Relaxed crystal structures

Ba2CuP (P63/mmc), relaxed in r2SCAN+rVV10:
{"group": "P6_3/mmc", "cell": {"a": 4.167, "c": 17.476}, "sites": [["Ba", "4f", "1/3", "2/3", 0.1219], ["Cu", "2b", 0, 0, 0.25], ["P", "2d", "1/3", "2/3", 0.75]]}

KBa3Cu3P3 (R3m), relaxed in r2SCAN+rVV10:
{"group": "R3m", "cell": {"a": 4.142, "c": 54.528}, "sites": [["Ba", "3a", 0, 0, 0], ["Ba", "3a", 0, 0, 0.0837], ["Ba", "3a", 0, 0, 0.1684], ["K", "3a", 0, 0, 0.2515], ["Cu", "3a", 0, 0, 0.7067], ["P", "3a", 0, 0, 0.373], ["P", "3a", 0, 0, 0.7915], ["Cu", "3a", 0, 0, 0.4586], ["Cu", "3a", 0, 0, 0.8771], ["P", "3a", 0, 0, 0.5428]]}

Ba2CuP (P63/mmc), relaxed in r2SCAN+rVV10:
{"group": "P6_3/mmc", "cell": {"a": 4.553, "c": 32.634}, "sites": [["Ba", "4e", 0, 0, 0.1819], ["Ba", "4f", "1/3", "2/3", 0.5758], ["P", "4f", "1/3", "2/3", 0.1247], ["Cu", "2c", "1/3", "2/3", 0.25], ["Cu", "2d", "1/3", "2/3", 0.75]]}

NaBa3Cu3P3 (R3m), relaxed in r2SCAN+rVV10:
{"group": "R3m", "cell": {"a": 4.124, "c": 51.838}, "sites": [["Ba", "3a", 0, 0, 0], ["Ba", "3a", 0, 0, 0.0882], ["Ba", "3a", 0, 0, 0.1775], ["Na", "3a", 0, 0, 0.2564], ["Cu", "3a", 0, 0, 0.709], ["P", "3a", 0, 0, 0.3754], ["P", "3a", 0, 0, 0.7986], ["Cu", "3a", 0, 0, 0.4655], ["Cu", "3a", 0, 0, 0.889], ["P", "3a", 0, 0, 0.5544]]}

CsBa3Cu3P3 (R3m), relaxed in r2SCAN+rVV10:
{"group": "R3m", "cell": {"a": 4.156, "c": 56.544}, "sites": [["Ba", "3a", 0, 0, 0], ["Ba", "3a", 0, 0, 0.0806], ["Ba", "3a", 0, 0, 0.1619], ["Cs", "3a", 0, 0, 0.2475], ["Cu", "3a", 0, 0, 0.7052], ["P", "3a", 0, 0, 0.3715], ["P", "3a", 0, 0, 0.7868], ["Cu", "3a", 0, 0, 0.4538], ["Cu", "3a", 0, 0, 0.8689], ["P", "3a", 0, 0, 0.5347]]}

Sr3CuP2 (P3m1), relaxed in r2SCAN+rVV10:
{"group": "P3m1", "cell": {"a": 4.263, "c": 11.645}, "sites": [["Sr", "1a", 0, 0, 0], ["Cu", "1b", "1/3", "2/3", 0.1678], ["P", "1c", "2/3", "1/3", 0.156], ["Sr", "1a", 0, 0, 0.3549], ["P", "1b", "1/3", "2/3", 0.4988], ["Sr", "1c", "2/3", "1/3", 0.6308]]}

KBa8Cu8P8 (R3m), relaxed in r2SCAN+rVV10:
{"group": "R3m", "cell": {"a": 4.157, "c": 123.303}, "sites": [["Ba", "3a", 0, 0, 0], ["Ba", "3a", 0, 0, 0.0369], ["Ba", "3a", 0, 0, 0.074], ["Ba", "3a", 0, 0, 0.1112], ["Ba", "3a", 0, 0, 0.1484], ["Ba", "3a", 0, 0, 0.1857], ["Ba", "3a", 0, 0, 0.223], ["Ba", "3a", 0, 0, 0.2606], ["K", "3a", 0, 0, 0.2974], ["Cu", "3a", 0, 0, 0.3511], ["P", "3a", 0, 0, 0.6843], ["Cu", "3a", 0, 0, 0.7219], ["P", "3a", 0, 0, 0.3886], ["Cu", "3a", 0, 0, 0.4259], ["P", "3a", 0, 0, 0.7592], ["Cu", "3a", 0, 0, 0.7965], ["P", "3a", 0, 0, 0.4631], ["Cu", "3a", 0, 0, 0.5004], ["P", "3a", 0, 0, 0.8337], ["Cu", "3a", 0, 0, 0.871], ["P", "3a", 0, 0, 0.5376], ["Cu", "3a", 0, 0, 0.5749], ["P", "3a", 0, 0, 0.9082], ["Cu", "3a", 0, 0, 0.9459], ["P", "3a", 0, 0, 0.6121]]}

KSr9Cu9P9 (R3m), relaxed in r2SCAN+rVV10:
{"group": "R3m", "cell": {"a": 4.085, "c": 127.317}, "sites": [["Sr", "3a", 0, 0, 0], ["Sr", "3a", 0, 0, 0.0331], ["Sr", "3a", 0, 0, 0.0663], ["Sr", "3a", 0, 0, 0.0996], ["Sr", "3a", 0, 0, 0.1329], ["Sr", "3a", 0, 0, 0.1661], ["Sr", "3a", 0, 0, 0.1994], ["Sr", "3a", 0, 0, 0.2328], ["Sr", "3a", 0, 0, 0.2663], ["K", "3a", 0, 0, 0.3009], ["Cu", "3a", 0, 0, 0.6827], ["P", "3a", 0, 0, 0.3498], ["Cu", "3a", 0, 0, 0.383], ["P", "3a", 0, 0, 0.7164], ["Cu", "3a", 0, 0, 0.7497], ["P", "3a", 0, 0, 0.4163], ["Cu", "3a", 0, 0, 0.4496], ["P", "3a", 0, 0, 0.7829], ["Cu", "3a", 0, 0, 0.8162], ["P", "3a", 0, 0, 0.4828], ["Cu", "3a", 0, 0, 0.5161], ["P", "3a", 0, 0, 0.8494], ["Cu", "3a", 0, 0, 0.8827], ["P", "3a", 0, 0, 0.5493], ["Cu", "3a", 0, 0, 0.5827], ["P", "3a", 0, 0, 0.9158], ["Cu", "3a", 0, 0, 0.9496], ["P", "3a", 0, 0, 0.6158]]}

KBaSr8Cu9P9 (R3m), relaxed in r2SCAN+rVV10:
{"group": "R3m", "cell": {"a": 4.088, "c": 128.493}, "sites": [["Ba", "3a", 0, 0, -0.0005], ["Sr", "3a", 0, 0, 0.0336], ["Sr", "3a", 0, 0, 0.0666], ["Sr", "3a", 0, 0, 0.0995], ["Sr", "3a", 0, 0, 0.1325], ["Sr", "3a", 0, 0, 0.1654], ["Sr", "3a", 0, 0, 0.1984], ["Sr", "3a", 0, 0, 0.2314], ["Sr", "3a", 0, 0, 0.2646], ["K", "3a", 0, 0, 0.2988], ["Cu", "3a", 0, 0, 0.3501], ["P", "3a", 0, 0, 0.6838], ["Cu", "3a", 0, 0, 0.7168], ["P", "3a", 0, 0, 0.3835], ["Cu", "3a", 0, 0, 0.4164], ["P", "3a", 0, 0, 0.7498], ["Cu", "3a", 0, 0, 0.7827], ["P", "3a", 0, 0, 0.4493], ["Cu", "3a", 0, 0, 0.4823], ["P", "3a", 0, 0, 0.8156], ["Cu", "3a", 0, 0, 0.8485], ["P", "3a", 0, 0, 0.5152], ["Cu", "3a", 0, 0, 0.5482], ["P", "3a", 0, 0, 0.8814], ["Cu", "3a", 0, 0, 0.9145], ["P", "3a", 0, 0, 0.581], ["Cu", "3a", 0, 0, 0.6144], ["P", "3a", 0, 0, 0.9473]]}

KBa8Cu8P8 (P2/m), relaxed in r2SCAN+rVV10:
{"group": "P2/m", "cell": {"a": 7.218, "b": 4.171, "c": 40.92, "beta": 93.02}, "sites": [["Ba", "1a", 0, 0, 0], ["Ba", "1e", 0.5, 0.5, 0], ["Ba", "2m", 0.0334, 0, 0.1121], ["Ba", "2n", 0.5336, 0.5, 0.1121], ["Ba", "2m", 0.0676, 0, 0.2242], ["Ba", "2n", 0.5664, 0.5, 0.2242], ["Ba", "2m", 0.0979, 0, 0.3364], ["Ba", "2n", 0.6028, 0.5, 0.3362], ["K", "2m", 0.1358, 0, 0.4487], ["Ba", "2n", 0.6282, 0.5, 0.4432], ["Cu", "2m", 0.6835, 0, 0.0561], ["Cu", "2n", 0.1835, 0.5, 0.0561], ["P", "2m", 0.3501, 0, 0.0561], ["P", "2n", 0.8501, 0.5, 0.0561], ["Cu", "2m", 0.3835, 0, 0.1682], ["Cu", "2n", 0.8835, 0.5, 0.1682], ["P", "2m", 0.7169, 0, 0.1683], ["P", "2n", 0.2168, 0.5, 0.1681], ["Cu", "2m", 0.7503, 0, 0.2802], ["Cu", "2n", 0.2506, 0.5, 0.2805], ["P", "2m", 0.4174, 0, 0.2808], ["P", "2n", 0.9171, 0.5, 0.28], ["Cu", "2m", 0.4434, 0, 0.3919], ["Cu", "2n", 0.9559, 0.5, 0.3933], ["P", "2m", 0.7859, 0, 0.394], ["P", "2n", 0.2831, 0.5, 0.3913]]}

KBa8Cu8P8 (P-3m1), relaxed in r2SCAN+rVV10:
{"group": "P-3m1", "cell": {"a": 4.161, "c": 82.121}, "sites": [["Ba", "2d", "1/3", "2/3", 0.0259], ["Ba", "2d", "1/3", "2/3", 0.0813], ["Ba", "2d", "1/3", "2/3", 0.1369], ["Ba", "2d", "1/3", "2/3", 0.1928], ["Ba", "2d", "1/3", "2/3", 0.2486], ["Ba", "2d", "1/3", "2/3", 0.3045], ["Ba", "2d", "1/3", "2/3", 0.3605], ["Ba", "2d", "1/3", "2/3", 0.4168], ["K", "2d", "1/3", "2/3", 0.4714], ["Cu", "2d", "1/3", "2/3", 0.9473], ["P", "2c", 0, 0, 0.0524], ["P", "2d", "1/3", "2/3", 0.8912], ["Cu", "2c", 0, 0, 0.1089], ["Cu", "2d", "1/3", "2/3", 0.8352], ["P", "2c", 0, 0, 0.1648], ["P", "2d", "1/3", "2/3", 0.7794], ["Cu", "2c", 0, 0, 0.2207], ["Cu", "2d", "1/3", "2/3", 0.7235], ["P", "2c", 0, 0, 0.2765], ["P", "2d", "1/3", "2/3", 0.6676], ["Cu", "2c", 0, 0, 0.3324], ["Cu", "2d", "1/3", "2/3", 0.6116], ["P", "2c", 0, 0, 0.3882], ["P", "2d", "1/3", "2/3", 0.5559], ["Cu", "2c", 0, 0, 0.4446]]}
